Relaxed point defects in AlIn14As12Sb3 (I-4)

Each is one defect in a periodic cell, named by the atoms that it adds and removes. Nearby atoms may have rearranged, and its site needn't be the most stable one. Unless it was free, the lattice is the bulk crystal's, which may come from another functional.

One As vacancy (Al2As23In28Sb6, charge -3), relaxed in r2SCAN:
59
Lattice="-9.7434 0 0 0 -9.7434 0 0 0 18.503" pbc="T T T"
In -2.071 -3.775 0.06
As -8.829 -7.944 1.406
Sb -4.86 -9.734 1.483
As -2.999 -5.843 1.46
As -6.798 -3.944 1.531
As -0.956 -1.799 1.496
In -1.022 -6.906 2.89
In -8.74 -2.835 2.963
In -6.931 -8.758 3.093
In -4.877 -4.894 3.073
In -2.843 -0.971 3.162
As -1.909 -8.716 4.629
As -5.869 -6.83 4.611
Sb -0.016 -4.887 4.61
As -3.875 -2.956 4.608
As -7.803 -0.99 4.641
In -3.867 -7.697 6.118
In -5.838 -2.036 6.129
In -9.726 -9.713 6.186
In -7.715 -5.905 6.28
In -2.043 -3.871 6.3
As -0.936 -1.922 7.714
As -8.786 -7.808 7.774
As -3.075 -5.796 7.812
As -6.649 -3.974 7.763
Sb -4.788 -0.008 7.775
In -8.64 -2.848 9.142
In -1.089 -6.885 9.261
Al -4.88 -4.883 9.299
In -6.81 -8.646 9.404
In -2.747 -1.039 9.478
As -3.922 -3.079 10.748
As -5.856 -6.603 10.826
Sb -9.701 -4.833 10.782
As -7.777 -0.96 10.752
As -1.776 -8.795 10.973
In -3.851 -7.675 12.245
In -5.876 -2.055 12.25
In -2.003 -3.866 12.454
In -9.233 -9.358 12.612
In -8.061 -6.288 12.628
As -6.882 -3.998 13.806
As -0.953 -1.773 13.785
Sb -5.074 -9.639 13.92
As -2.753 -5.937 13.959
In -7.606 -8.725 15.23
In -0.422 -6.995 15.194
In -4.876 -4.921 15.332
In -8.777 -2.816 15.317
In -2.872 -0.945 15.439
As -5.95 -6.923 16.758
As -1.759 -8.777 16.942
As -3.954 -2.932 16.896
Sb -0.04 -4.832 16.993
As -7.989 -0.952 17.067
In -3.856 -7.732 18.222
In -5.961 -2.026 18.367
In -7.693 -5.929 18.49
Al -0.064 -0.035 18.474

One As vacancy (Al2As23In28Sb6, charge +1), relaxed in r2SCAN:
59
Lattice="-9.7434 0 0 0 -9.7434 0 0 0 18.503" pbc="T T T"
In -1.996 -3.854 0.039
Al -0.043 -0.025 0.005
In -7.736 -5.918 0.068
As -8.822 -7.951 1.442
As -0.932 -1.847 1.442
Sb -4.856 -9.718 1.501
As -2.954 -5.838 1.501
As -6.823 -3.905 1.514
In -1.003 -6.929 2.946
In -4.881 -4.865 3.045
In -8.75 -2.827 2.974
In -6.922 -8.734 3.13
In -2.832 -1.021 3.126
As -1.935 -8.766 4.623
As -5.879 -6.774 4.604
Sb -0.01 -4.878 4.615
As -3.887 -2.956 4.605
As -7.816 -0.982 4.63
In -3.887 -7.691 6.078
In -5.864 -2.033 6.092
In -0.001 -9.737 6.155
In -7.707 -5.837 6.279
In -2.041 -3.87 6.266
Sb -4.868 -9.732 7.747
As -8.796 -7.797 7.707
As -0.947 -1.926 7.722
As -3.071 -5.789 7.78
As -6.674 -3.913 7.811
In -1.073 -6.906 9.139
Al -4.853 -4.839 9.241
In -8.68 -2.814 9.19
In -6.914 -8.667 9.345
In -2.841 -1.082 9.361
As -5.743 -6.674 10.696
As -1.971 -8.76 10.816
Sb -0.054 -4.863 10.797
As -3.944 -3.066 10.756
As -7.832 -0.892 10.87
In -7.514 -5.493 12.199
In -3.87 -7.654 12.304
In -5.845 -1.981 12.258
In -0.128 -0.077 12.361
In -2.083 -3.904 12.468
Sb -5.016 -9.645 13.936
As -1.059 -1.936 13.949
As -2.715 -5.978 13.97
As -6.7 -3.829 13.99
In -0.476 -7.302 15.11
In -7.245 -8.635 15.439
In -4.731 -4.97 15.445
In -8.783 -2.876 15.425
In -2.931 -0.971 15.592
As -5.879 -6.839 16.912
Sb -0.027 -5.04 16.868
As -1.761 -8.81 16.986
As -3.946 -2.967 16.984
As -7.994 -0.917 17.029
In -3.796 -7.724 18.326
In -5.955 -1.99 18.398

One As vacancy (Al2As23In28Sb6, charge -1), relaxed in r2SCAN:
59
Lattice="-9.7434 0 0 0 -9.7434 0 0 0 18.503" pbc="T T T"
Al -9.715 -9.734 -0.002
In -7.762 -5.945 0.088
In -2.052 -3.813 0.16
As -8.812 -7.951 1.498
As -6.81 -3.933 1.547
As -0.914 -1.781 1.484
Sb -4.819 -9.712 1.64
As -2.977 -5.851 1.626
In -8.735 -2.811 3.003
In -1.004 -6.96 3.055
In -6.908 -8.702 3.246
In -4.97 -4.934 3.188
In -2.709 -0.93 3.278
Sb -9.739 -4.867 4.633
As -3.876 -2.949 4.576
As -7.825 -0.978 4.682
As -1.737 -8.754 4.881
As -6.062 -6.758 4.858
In -3.882 -7.682 6.09
In -5.843 -2.053 6.07
In -2.073 -3.877 6.243
In -9.394 -9.67 6.618
In -8.101 -5.912 6.706
As -0.931 -1.992 7.745
Sb -4.852 -0.017 7.712
As -3.042 -5.795 7.781
As -6.685 -3.917 7.807
In -0.659 -6.692 8.727
In -7.275 -8.852 8.842
Al -4.889 -4.893 9.232
In -8.674 -2.865 9.265
In -2.814 -1.068 9.349
As -1.771 -8.652 10.526
As -5.942 -6.809 10.471
As -3.954 -3.085 10.715
Sb -0.01 -4.907 10.827
As -7.8 -0.895 10.778
In -3.865 -7.705 11.947
In -5.86 -2.018 12.213
In -0.037 -9.703 12.252
In -7.638 -5.909 12.335
In -2.08 -3.894 12.417
Sb -4.805 -9.69 13.798
As -8.745 -7.825 13.846
As -3.023 -5.923 13.813
As -0.989 -1.902 13.825
As -6.798 -3.891 13.861
In -1.026 -6.923 15.29
In -8.75 -2.821 15.337
In -4.885 -4.875 15.412
In -6.883 -8.741 15.482
In -2.819 -0.988 15.515
As -1.787 -8.809 17.037
As -5.825 -6.809 16.978
Sb -0.055 -4.87 16.965
As -3.919 -2.932 16.972
As -7.901 -0.92 17.034
In -3.801 -7.728 18.438
In -5.904 -1.994 18.472

One As vacancy (Al2As23In28Sb6, charge -2, atomic moments summing to 0.5 μB), relaxed in r2SCAN:
59
Lattice="-9.7434 0 0 0 -9.7434 0 0 0 18.503" pbc="T T T"
Al -9.724 0 0.013
In -7.753 -5.939 0.107
In -2.044 -3.805 0.152
As -8.818 -7.951 1.497
As -0.905 -1.795 1.503
Sb -4.848 -9.719 1.625
As -2.954 -5.842 1.617
As -6.824 -3.92 1.569
In -0.988 -6.934 3.075
In -8.743 -2.819 3.088
In -4.954 -4.936 3.174
In -6.937 -8.736 3.263
In -2.743 -0.94 3.256
As -3.885 -2.95 4.581
Sb -9.666 -4.925 4.733
As -1.777 -8.762 4.826
As -6.042 -6.764 4.807
As -7.901 -0.937 4.769
In -3.892 -7.685 6.059
In -5.859 -2.023 6.079
In -2.072 -3.903 6.246
In -9.535 -9.535 6.732
In -7.955 -6.056 6.838
As -0.947 -2.006 7.735
Sb -4.812 -0.012 7.714
As -3.097 -5.796 7.772
As -6.666 -3.891 7.816
In -0.74 -6.905 8.582
In -7.2 -8.651 8.759
Al -4.889 -4.86 9.245
In -8.679 -2.86 9.244
In -2.801 -1.085 9.362
As -5.89 -6.765 10.53
As -1.801 -8.678 10.582
Sb -0.039 -4.996 10.698
As -3.945 -3.078 10.738
As -7.773 -0.827 10.683
In -3.854 -7.693 11.993
In -9.738 -9.714 12.231
In -5.892 -1.993 12.173
In -7.678 -5.884 12.306
In -2.024 -3.92 12.373
Sb -4.821 -9.693 13.805
As -8.738 -7.82 13.844
As -2.99 -5.91 13.832
As -6.808 -3.879 13.842
As -0.971 -1.913 13.805
In -1.011 -6.932 15.306
In -8.746 -2.82 15.334
In -4.882 -4.867 15.389
In -6.885 -8.732 15.493
In -2.816 -0.998 15.488
As -1.792 -8.827 17.04
As -5.819 -6.794 16.979
Sb -0.041 -4.869 16.97
As -3.921 -2.931 16.965
As -7.911 -0.917 17.037
In -3.799 -7.727 18.444
In -5.917 -2.003 18.467

One As vacancy (Al2As23In28Sb6, charge -4, atomic moments summing to 0.6 μB), relaxed in r2SCAN:
59
Lattice="-9.7434 0 0 0 -9.7434 0 0 0 18.503" pbc="T T T"
In -2.022 -3.797 0.019
As -8.827 -7.943 1.41
Sb -4.88 -9.739 1.483
As -2.972 -5.832 1.477
As -6.813 -3.94 1.509
As -0.936 -1.809 1.48
In -1.013 -6.914 2.906
In -8.735 -2.834 2.96
In -6.932 -8.753 3.103
In -4.88 -4.887 3.053
In -2.841 -0.979 3.133
As -1.91 -8.736 4.633
As -5.858 -6.821 4.612
Sb 0 -4.889 4.612
As -3.877 -2.952 4.6
As -7.812 -0.989 4.645
In -3.858 -7.695 6.127
In -5.845 -2.038 6.127
In -9.731 -9.725 6.207
In -7.699 -5.894 6.29
In -2.027 -3.856 6.287
As -0.915 -1.942 7.742
As -8.784 -7.801 7.766
As -3.034 -5.784 7.8
As -6.655 -3.961 7.779
Sb -4.816 -0.005 7.772
In -8.636 -2.864 9.238
In -1.058 -6.861 9.285
Al -4.851 -4.879 9.267
In -6.838 -8.653 9.424
In -2.766 -1.04 9.457
As -3.925 -3.078 10.731
As -5.823 -6.592 10.764
As -7.841 -0.915 10.822
As -1.804 -8.798 10.932
Sb -9.62 -4.906 10.898
In -3.862 -7.67 12.214
In -5.878 -2.018 12.241
In -2.022 -3.912 12.45
In -9.401 -9.336 12.727
In -7.854 -6.361 12.767
As -6.869 -3.916 13.811
As -1.01 -1.839 13.794
Sb -5.02 -9.644 13.908
As -2.835 -5.932 13.954
In -7.498 -8.56 15.107
In -0.531 -7.177 15.056
In -4.908 -4.881 15.333
In -8.796 -2.806 15.322
In -2.87 -0.967 15.469
As -5.914 -6.887 16.802
Sb -0.072 -4.927 16.884
As -3.961 -2.931 16.924
As -1.787 -8.805 16.997
As -7.977 -0.866 16.984
In -3.85 -7.718 18.259
In -6.003 -2.005 18.333
In -7.733 -5.92 18.463
Al -0.041 -0.038 18.462

One Sb vacancy (Al2As24In28Sb5, charge +3), relaxed in r2SCAN:
59
Lattice="-9.7434 0 0 0 -9.7434 0 0 0 18.503" pbc="T T T"
Al -9.74 -0.001 0.011
In -7.713 -5.95 0.12
In -2.023 -3.791 0.124
Sb -4.87 -9.742 1.528
As -8.813 -7.954 1.464
As -2.935 -5.827 1.527
As -6.803 -3.914 1.526
As -0.925 -1.787 1.469
In -0.997 -6.928 2.942
In -8.741 -2.814 2.945
In -4.87 -4.87 3.041
In -6.917 -8.755 3.133
In -2.826 -0.985 3.135
As -1.93 -8.743 4.631
As -5.876 -6.784 4.576
Sb -0.001 -4.87 4.577
As -3.869 -2.957 4.577
As -7.813 -0.995 4.632
In -3.906 -7.697 6.035
In -5.84 -2.045 6.038
In -0.001 -9.741 6.115
In -7.716 -5.857 6.198
In -2.03 -3.886 6.199
Sb -4.873 -9.742 7.694
As -8.76 -7.794 7.7
As -0.985 -1.945 7.697
As -3.111 -5.757 7.752
As -6.635 -3.989 7.752
In -1.244 -7.177 8.861
In -8.501 -2.563 8.856
In -6.885 -8.705 9.329
Al -4.872 -4.871 9.274
In -2.858 -1.033 9.326
As -5.834 -6.674 10.693
As -3.902 -3.07 10.689
As -1.945 -8.763 10.803
As -7.791 -0.982 10.801
In -3.914 -7.708 12.228
In -5.822 -2.038 12.226
In -9.739 -0.002 12.289
In -7.39 -6.019 12.695
In -2.345 -3.729 12.69
As -8.79 -7.851 13.874
As -2.955 -5.916 13.918
As -6.779 -3.829 13.919
As -0.946 -1.897 13.871
Sb -4.868 -0.002 13.894
In -0.983 -6.903 15.42
In -8.752 -2.841 15.418
In -4.867 -4.872 15.498
In -6.91 -8.759 15.565
In -2.827 -0.985 15.564
As -1.79 -8.822 17.046
As -5.821 -6.82 16.98
Sb -9.74 -4.87 17.02
As -3.912 -2.925 16.982
As -7.946 -0.924 17.047
In -3.796 -7.732 18.418
In -5.938 -2.011 18.417

One Sb vacancy (Al2As24In28Sb5, charge -3), relaxed in r2SCAN:
59
Lattice="-9.7434 0 0 0 -9.7434 0 0 0 18.503" pbc="T T T"
In -7.726 -5.951 0.009
In -2.023 -3.796 0.004
Al -9.741 0 0.004
As -8.798 -7.939 1.469
As -2.924 -5.793 1.522
As -6.819 -3.956 1.527
As -0.946 -1.806 1.464
Sb -4.87 0 1.526
In -0.979 -6.884 2.99
In -8.766 -2.859 2.988
In -4.871 -4.875 3.091
In -6.897 -8.744 3.196
In -2.842 -0.998 3.192
As -1.919 -8.737 4.649
As -7.825 -1.007 4.648
As -5.799 -6.8 4.66
Sb -9.742 -4.871 4.7
As -3.944 -2.942 4.655
In -9.742 -9.739 6.203
In -3.794 -7.658 6.232
In -5.945 -2.079 6.228
In -2.113 -3.86 6.347
In -7.628 -5.874 6.351
As -8.775 -7.815 7.715
As -0.957 -1.928 7.713
Sb -4.865 0 7.774
As -2.936 -5.797 7.96
As -6.797 -3.937 7.962
Al -4.866 -4.868 9.279
In -6.921 -8.71 9.391
In -2.807 -1.03 9.395
In -0.55 -6.409 9.464
In -9.187 -3.329 9.47
As -1.839 -8.622 10.723
As -7.893 -1.118 10.72
As -5.991 -6.583 10.767
As -3.744 -3.154 10.772
In -3.899 -7.626 12.132
In -8.424 -5.786 12.102
In -1.322 -3.955 12.108
In -5.841 -2.112 12.141
In -9.737 -9.742 12.318
As -2.834 -5.769 13.713
As -6.91 -3.98 13.705
Sb -4.864 -9.742 13.792
As -8.755 -7.83 13.865
As -0.979 -1.908 13.866
In -4.874 -4.879 15.198
In -1.054 -6.968 15.27
In -8.686 -2.78 15.272
In -6.895 -8.752 15.475
In -2.842 -0.997 15.476
As -5.781 -6.788 16.895
Sb -0.001 -4.873 16.885
As -3.969 -2.961 16.887
As -1.808 -8.83 17.044
As -7.931 -0.918 17.047
In -3.803 -7.707 18.397
In -5.939 -2.041 18.401

One Sb vacancy (Al2As24In28Sb5, charge +1), relaxed in r2SCAN:
59
Lattice="-9.7434 0 0 0 -9.7434 0 0 0 18.503" pbc="T T T"
Al -9.74 -0.003 0.002
In -7.725 -5.927 0.05
In -2.011 -3.816 0.05
As -8.807 -7.936 1.453
As -2.932 -5.83 1.52
As -6.805 -3.911 1.519
As -0.93 -1.81 1.459
Sb -4.868 -0.002 1.535
In -0.99 -6.924 2.957
In -8.743 -2.816 2.963
In -6.914 -8.734 3.149
In -4.868 -4.868 3.058
In -2.822 -1.004 3.152
As -5.864 -6.779 4.629
Sb -9.741 -4.872 4.619
As -3.875 -2.958 4.631
As -1.919 -8.756 4.652
As -7.819 -0.979 4.652
In -3.879 -7.716 6.1
In -5.858 -2.02 6.103
In -9.741 -9.739 6.184
In -7.711 -5.85 6.276
In -2.027 -3.89 6.275
Sb -4.871 -9.737 7.775
As -8.778 -7.79 7.768
As -3.1 -5.779 7.814
As -6.643 -3.96 7.814
As -0.966 -1.944 7.762
In -1.232 -7.158 9.028
In -8.514 -2.576 9.022
Al -4.873 -4.871 9.346
In -6.868 -8.63 9.421
In -2.872 -1.098 9.416
As -6.043 -6.525 10.805
As -3.695 -3.211 10.791
As -2.019 -8.783 10.894
As -7.717 -0.958 10.888
In -4.049 -7.61 12.27
In -8.28 -5.58 12.262
In -1.477 -4.168 12.259
In -5.693 -2.144 12.262
In -9.74 -0.004 12.394
As -8.79 -7.747 13.816
As -2.887 -5.844 13.832
As -6.854 -3.909 13.826
As -0.952 -2.004 13.81
Sb -4.872 -0.008 13.888
In -4.872 -4.875 15.332
In -8.7 -2.772 15.348
In -1.038 -6.978 15.356
In -6.934 -8.694 15.482
In -2.805 -1.056 15.48
As -5.799 -6.791 16.929
Sb -9.739 -4.872 16.919
As -3.94 -2.959 16.928
As -1.806 -8.877 17.03
As -7.935 -0.876 17.028
In -3.802 -7.742 18.386
In -5.933 -2.002 18.382

One Sb vacancy (Al2As24In28Sb5, charge -1), relaxed in r2SCAN:
59
Lattice="-9.7434 0 0 0 -9.7434 0 0 0 18.503" pbc="T T T"
In -7.703 -5.934 0.03
In -2.059 -3.803 0.026
As -8.768 -7.95 1.458
As -2.932 -5.82 1.53
As -6.813 -3.924 1.534
As -0.979 -1.793 1.458
Sb -4.867 -0.002 1.523
In -0.964 -6.915 2.969
In -8.781 -2.829 2.968
In -4.872 -4.875 3.098
In -6.878 -8.738 3.213
In -2.862 -1.01 3.221
As -1.897 -8.749 4.67
As -5.796 -6.776 4.706
Sb -9.736 -4.875 4.656
As -3.933 -2.98 4.711
As -7.831 -1.002 4.664
In -3.751 -7.631 6.229
In -5.981 -2.119 6.229
In -9.735 -0.006 6.244
In -7.675 -5.84 6.353
In -2.057 -3.92 6.355
Sb -4.861 -0.005 7.691
As -8.784 -7.789 7.765
As -0.937 -1.975 7.767
As -2.869 -5.813 8.034
As -6.859 -3.944 8.031
Al -4.863 -4.873 9.249
In -6.851 -8.695 9.319
In -2.868 -1.056 9.317
In -0.654 -6.777 9.654
In -9.064 -2.972 9.661
As -5.84 -6.653 10.698
As -3.893 -3.087 10.698
As -1.925 -8.813 10.831
As -7.804 -0.93 10.835
In -8.189 -5.989 11.869
In -1.547 -3.735 11.884
In -3.877 -7.654 12.212
In -5.854 -2.082 12.217
In -9.739 -9.737 12.422
As -2.77 -5.695 13.611
As -6.976 -4.039 13.608
As -8.762 -7.747 13.838
As -0.986 -1.969 13.844
Sb -4.872 -9.736 13.852
In -4.876 -4.868 15.117
In -1.053 -6.886 15.266
In -8.7 -2.852 15.264
In -6.911 -8.709 15.489
In -2.844 -1.026 15.494
As -5.766 -6.748 16.863
Sb -0.006 -4.867 16.939
As -3.995 -2.983 16.863
As -1.797 -8.815 16.986
As -7.958 -0.924 16.988
In -3.801 -7.716 18.372
In -5.96 -2.022 18.376
Al -0.006 -9.741 18.485

One Sb vacancy (Al2As24In28Sb5, charge -2, atomic moments summing to 0.5 μB), relaxed in r2SCAN:
59
Lattice="-9.7434 0 0 0 -9.7434 0 0 0 18.503" pbc="T T T"
In -7.713 -5.941 0.023
In -2.042 -3.797 0.018
As -8.782 -7.945 1.464
As -2.928 -5.806 1.528
As -6.814 -3.938 1.531
As -0.961 -1.798 1.461
Sb -4.871 0 1.527
In -0.971 -6.903 2.978
In -8.774 -2.843 2.976
In -4.871 -4.875 3.095
In -6.889 -8.741 3.207
In -2.852 -1.005 3.205
As -1.907 -8.745 4.659
As -5.795 -6.789 4.683
Sb -9.738 -4.875 4.674
As -3.935 -2.963 4.682
As -7.827 -1.007 4.655
In -3.77 -7.646 6.229
In -5.961 -2.104 6.224
In -9.738 -0.006 6.221
In -7.652 -5.859 6.348
In -2.081 -3.896 6.348
As -8.774 -7.806 7.733
As -0.95 -1.954 7.736
Sb -4.865 -0.005 7.73
As -2.9 -5.805 7.998
As -6.825 -3.945 7.993
Al -4.863 -4.871 9.265
In -6.882 -8.697 9.352
In -2.845 -1.053 9.352
In -0.609 -6.625 9.57
In -9.113 -3.127 9.578
As -5.916 -6.618 10.736
As -3.817 -3.123 10.741
As -1.89 -8.731 10.775
As -7.845 -1.012 10.777
In -8.3 -5.884 11.975
In -1.439 -3.851 11.994
In -3.888 -7.647 12.173
In -5.849 -2.092 12.177
In -9.741 -9.738 12.37
As -2.801 -5.736 13.663
As -6.95 -4.004 13.655
Sb -4.87 -9.74 13.825
As -8.762 -7.787 13.851
As -0.985 -1.935 13.857
In -4.877 -4.871 15.152
In -1.05 -6.922 15.274
In -8.698 -2.813 15.27
In -6.904 -8.724 15.481
In -2.842 -1.007 15.491
As -5.774 -6.763 16.879
Sb -0.002 -4.868 16.916
As -3.981 -2.971 16.875
As -1.803 -8.816 17.02
As -7.944 -0.917 17.016
In -3.806 -7.708 18.388
In -5.948 -2.03 18.387
Al -0.001 -9.74 18.496

One Sb vacancy (Al2As24In28Sb5, charge -4, atomic moments summing to 0.5 μB), relaxed in r2SCAN:
59
Lattice="-9.7434 0 0 0 -9.7434 0 0 0 18.503" pbc="T T T"
In -7.727 -5.956 0.022
In -2.024 -3.794 0.014
Sb -4.872 -9.741 1.528
As -8.811 -7.942 1.472
As -2.931 -5.801 1.522
As -6.812 -3.949 1.527
As -0.934 -1.803 1.462
In -0.989 -6.887 3
In -8.756 -2.85 2.995
In -4.87 -4.873 3.098
In -6.911 -8.751 3.193
In -2.828 -0.99 3.185
As -3.912 -2.938 4.644
As -1.909 -8.744 4.664
As -5.822 -6.804 4.65
Sb -9.737 -4.869 4.694
As -7.83 -1.001 4.663
In -3.813 -7.659 6.216
In -5.92 -2.081 6.21
In -9.74 -9.74 6.264
In -7.646 -5.89 6.367
In -2.089 -3.845 6.362
As -8.826 -7.778 7.772
As -0.905 -1.964 7.773
Sb -4.865 -0.001 7.773
As -2.953 -5.799 7.919
As -6.77 -3.935 7.921
Al -4.863 -4.871 9.249
In -6.918 -8.675 9.397
In -2.815 -1.071 9.403
In -0.662 -6.365 9.564
In -9.072 -3.378 9.565
As -1.858 -8.68 10.722
As -7.876 -1.063 10.722
As -5.933 -6.58 10.756
As -3.802 -3.163 10.767
In -8.357 -5.666 12.002
In -1.387 -4.075 12.013
In -3.878 -7.643 12.135
In -5.864 -2.097 12.143
In -9.74 0 12.327
As -6.892 -3.961 13.746
Sb -4.866 -9.742 13.798
As -8.746 -7.77 13.805
As -2.858 -5.786 13.751
As -0.994 -1.969 13.81
In -4.878 -4.877 15.225
In -1.034 -6.967 15.26
In -8.711 -2.779 15.266
In -6.926 -8.739 15.44
In -2.816 -1.007 15.445
As -5.798 -6.798 16.9
Sb -0.001 -4.875 16.897
As -3.955 -2.949 16.894
As -1.802 -8.831 17.035
As -7.939 -0.912 17.038
In -3.806 -7.713 18.384
In -5.939 -2.033 18.389
Al 0.001 -9.742 18.499

One Al vacancy (AlAs24In28Sb6, charge -3), loosely relaxed in r2SCAN:
59
Lattice="-9.7434 0 0 0 -9.7434 0 0 0 18.503" pbc="T T T"
In -7.767 -5.99 0.181
In -1.975 -3.748 0.181
As -8.889 -8.096 1.331
As -0.851 -1.646 1.335
Sb -4.869 -9.739 1.529
As -2.931 -5.853 1.511
As -6.806 -3.887 1.511
In -0.909 -6.937 2.885
In -8.829 -2.803 2.885
In -6.986 -8.67 3.047
In -4.87 -4.87 3.022
In -2.755 -1.068 3.047
As -1.921 -8.761 4.584
As -5.861 -6.789 4.597
Sb -9.739 -4.87 4.605
As -3.88 -2.952 4.597
As -7.82 -0.979 4.583
In -3.854 -7.701 6.043
In -5.887 -2.04 6.042
In 0 -9.742 6.109
In -7.699 -5.86 6.247
In -2.041 -3.883 6.244
Sb -4.87 -9.742 7.699
As -8.799 -7.81 7.702
As -0.941 -1.934 7.7
As -3.075 -5.802 7.78
As -6.664 -3.939 7.781
In -1.068 -6.891 9.166
Al -4.87 -4.87 9.248
In -8.674 -2.852 9.166
In -6.892 -8.675 9.335
In -2.85 -1.068 9.334
As -5.802 -6.664 10.72
As -3.937 -3.078 10.721
As -1.933 -8.798 10.803
Sb -9.742 -4.872 10.806
As -7.805 -0.947 10.804
In -3.886 -7.698 12.259
In -5.853 -2.044 12.26
In -9.741 0 12.389
In -7.699 -5.886 12.452
In -2.04 -3.855 12.454
Sb -4.868 -9.742 13.913
As -8.752 -7.82 13.913
As -2.95 -5.857 13.906
As -6.79 -3.885 13.906
As -0.986 -1.921 13.914
In -1.053 -6.975 15.441
In -8.685 -2.763 15.441
In -4.87 -4.869 15.477
In -6.948 -8.839 15.625
In -2.79 -0.899 15.626
As -5.842 -6.815 16.986
Sb -9.742 -4.869 16.981
As -3.898 -2.923 16.986
As -1.615 -8.869 17.17
As -8.121 -0.868 17.17
In -3.741 -7.779 18.314
In -5.997 -1.958 18.316

One Al vacancy (AlAs24In28Sb6, charge -2, atomic moments summing to 0.6 μB), loosely relaxed in r2SCAN:
59
Lattice="-9.7434 0 0 0 -9.7434 0 0 0 18.503" pbc="T T T"
In -7.76 -5.972 0.138
In -1.991 -3.769 0.132
As -8.886 -8.066 1.349
As -0.86 -1.69 1.359
Sb -4.871 -9.741 1.527
As -2.941 -5.85 1.517
As -6.799 -3.892 1.514
In -0.929 -6.935 2.894
In -8.799 -2.8 2.898
In -4.87 -4.868 3.032
In -6.985 -8.684 3.061
In -2.76 -1.043 3.066
As -1.923 -8.747 4.601
As -5.867 -6.784 4.595
Sb -9.737 -4.867 4.601
As -3.87 -2.951 4.594
As -7.811 -0.986 4.6
In -9.74 -9.74 6.122
In -3.867 -7.695 6.054
In -5.871 -2.042 6.053
In -7.697 -5.854 6.255
In -2.036 -3.881 6.252
Sb -4.868 -9.74 7.704
As -8.797 -7.803 7.702
As -0.933 -1.934 7.703
As -3.073 -5.799 7.778
As -6.659 -3.936 7.781
In -1.069 -6.893 9.166
In -8.666 -2.849 9.171
In -6.89 -8.671 9.337
Al -4.866 -4.871 9.251
In -2.844 -1.072 9.333
As -5.802 -6.662 10.723
As -3.932 -3.078 10.722
As -1.932 -8.8 10.801
Sb -9.742 -4.871 10.803
As -7.8 -0.941 10.806
In -3.887 -7.702 12.248
In -5.846 -2.044 12.253
In -7.702 -5.885 12.447
In -9.74 -0.002 12.381
In -2.038 -3.861 12.45
Sb -4.87 -9.741 13.917
As -8.761 -7.82 13.913
As -2.953 -5.863 13.907
As -6.79 -3.884 13.904
As -0.986 -1.921 13.913
In -1.067 -6.995 15.428
In -8.676 -2.75 15.423
In -4.873 -4.873 15.458
In -6.964 -8.851 15.611
In -2.782 -0.892 15.612
As -5.844 -6.827 16.979
Sb -0.003 -4.871 16.967
As -3.907 -2.918 16.975
As -1.609 -8.876 17.202
As -8.139 -0.873 17.195
In -3.744 -7.768 18.3
In -6 -1.964 18.301

One In vacancy (Al2As24In27Sb6, charge -3), loosely relaxed in r2SCAN:
59
Lattice="-9.7434 0 0 0 -9.7434 0 0 0 18.503" pbc="T T T"
In -3.883 -7.856 0.018
In -2.087 -3.762 0.005
In -7.663 -5.855 0.188
Sb -5.062 -0.409 1.193
As -6.628 -3.693 1.314
As -0.914 -1.793 1.446
As -8.796 -7.946 1.457
As -2.95 -5.834 1.508
In -8.631 -2.865 2.816
In -0.993 -6.91 2.925
In -6.779 -8.836 3.001
In -4.954 -4.846 2.977
In -2.948 -0.929 2.973
As -1.947 -8.768 4.584
As -5.86 -6.821 4.551
Sb -9.719 -4.842 4.568
As -3.871 -2.941 4.55
As -7.814 -1.003 4.582
In -3.875 -7.683 6.05
In -5.863 -2.058 6.034
In -0.003 -0.018 6.095
In -7.7 -5.891 6.211
In -2.043 -3.86 6.21
As -8.809 -7.818 7.688
As -0.946 -1.936 7.703
Sb -4.875 0 7.703
As -3.069 -5.783 7.771
As -6.659 -3.962 7.763
In -1.069 -6.886 9.161
In -8.663 -2.856 9.153
In -6.898 -8.669 9.34
Al -4.866 -4.867 9.257
In -2.856 -1.07 9.345
As -5.8 -6.66 10.737
As -3.942 -3.074 10.745
As -1.944 -8.786 10.808
Sb -9.732 -4.87 10.807
As -7.808 -0.949 10.806
In -3.888 -7.695 12.293
In -5.863 -2.03 12.296
In -0.011 0 12.379
In -7.681 -5.842 12.479
In -2.03 -3.871 12.467
As -8.739 -7.823 13.897
As -0.98 -1.918 13.93
Sb -4.871 -9.731 13.952
As -2.969 -5.839 13.95
As -6.786 -3.861 13.969
In -0.994 -6.91 15.4
In -8.694 -2.699 15.5
In -4.816 -4.742 15.596
In -6.961 -8.778 15.658
In -2.858 -1.098 15.653
As -5.808 -6.789 16.994
Sb -9.719 -4.854 17.001
As -1.819 -8.816 17.054
As -4.162 -2.767 17.225
As -7.746 -0.959 17.248
Al -9.698 -0.009 18.436

One In vacancy (Al2As24In27Sb6, charge -2, atomic moments summing to 0.5 μB), relaxed in r2SCAN:
59
Lattice="-9.7434 0 0 0 -9.7434 0 0 0 18.503" pbc="T T T"
In -7.643 -5.84 0.186
Sb -5.042 -0.345 1.222
As -6.631 -3.665 1.342
As -8.812 -7.925 1.449
As -0.896 -1.814 1.434
As -2.974 -5.847 1.513
In -8.643 -2.889 2.845
In -1.017 -6.923 2.93
In -6.866 -8.86 3.02
In -4.985 -4.873 2.985
In -2.92 -1.038 2.988
As -5.866 -6.865 4.542
As -1.982 -8.797 4.558
Sb -0.004 -4.862 4.583
As -3.888 -2.987 4.567
As -7.837 -1.028 4.605
In -3.884 -7.705 6.058
In -5.867 -2.06 6.051
In -0.032 -0.022 6.098
In -7.705 -5.911 6.209
In -2.046 -3.867 6.24
As -8.823 -7.825 7.685
As -0.952 -1.933 7.713
Sb -4.88 -0.008 7.715
As -3.077 -5.799 7.772
As -6.664 -3.976 7.755
In -8.662 -2.859 9.146
In -1.074 -6.89 9.163
In -6.907 -8.668 9.337
Al -4.869 -4.867 9.254
In -2.861 -1.068 9.355
As -5.796 -6.66 10.735
As -3.938 -3.074 10.748
As -1.943 -8.784 10.815
Sb -9.73 -4.867 10.8
As -7.804 -0.95 10.798
In -3.885 -7.683 12.295
In -5.854 -2.012 12.283
In -0.001 -9.739 12.369
In -7.672 -5.827 12.462
In -2.015 -3.857 12.463
As -8.729 -7.804 13.881
As -0.942 -1.912 13.932
Sb -4.858 -9.724 13.967
As -2.959 -5.819 13.957
As -6.772 -3.838 13.965
In -0.975 -6.89 15.383
In -8.655 -2.695 15.51
In -6.967 -8.764 15.64
In -4.813 -4.71 15.584
In -2.828 -1.102 15.637
As -1.803 -8.807 17.035
As -5.81 -6.758 16.971
Sb -9.687 -4.847 17.01
As -4.134 -2.734 17.228
As -7.735 -0.915 17.274
Al -9.705 -9.735 18.44
In -3.868 -7.823 18.433
In -2.084 -3.779 18.495
